Relaxed surfaces of CaSnO3 (R-3)

Miller indices refer to the conventional cell with roughly a = 5.5 Å, c = 15.3 Å. A slab's termination, or an adsorbate's site, needn't be the most stable one. Unless it was free, the lattice is the bulk crystal's, which may come from another functional.

A (0001) slab with H added as an adsorbate (4 Ca, 1 H, 12 O and 4 Sn atoms, net moment 0.8 μB), relaxed in r2SCAN with the first 11 atoms held:
21
Lattice="5.5024 0 0 -2.7512 4.7652 0 0 0 24.3293" pbc="T T F"
Ca 0 0 6.58
O 2.086 0.04 7.182
O 4.425 1.786 7.182
O 1.743 2.939 7.182
Sn 0 3.177 8.214
Sn 2.751 1.588 8.421
O 0.97 1.813 9.492
O -1.667 3.019 9.492
O 0.696 4.699 9.492
Ca 0 0 10.494
Ca 0 3.177 11.335
O 1.702 0.199 12.321
O 2.071 3.308 12.345
O 4.537 1.327 12.399
Sn 2.745 1.656 13.356
Sn 0.098 0.006 13.63
O 1.095 1.464 14.629
O 3.543 3.116 14.609
O 3.753 0.164 14.778
H 3.884 0.635 15.639
Ca -0.032 3.031 15.681

A (0001) slab (4 Ca, 12 O and 4 Sn atoms), relaxed in r2SCAN with the first 11 atoms held:
20
Lattice="5.5024 0 0 -2.7512 4.7652 0 0 0 24.3293" pbc="T T F"
Ca 0 0 6.58
O 2.086 0.04 7.182
O 4.425 1.786 7.182
O 1.743 2.939 7.182
Sn 0 3.177 8.214
Sn 2.751 1.588 8.421
O 0.97 1.813 9.492
O -1.667 3.019 9.492
O 0.696 4.699 9.492
Ca 0 0 10.494
Ca 0 3.177 11.335
O 1.665 0.162 12.334
O 4.531 1.361 12.335
O 2.059 3.243 12.334
Sn 2.751 1.588 13.407
Sn 0 0 13.615
O 3.759 0.235 14.647
O 1.077 1.392 14.647
O 3.42 3.136 14.646
Ca 0 3.176 15.254
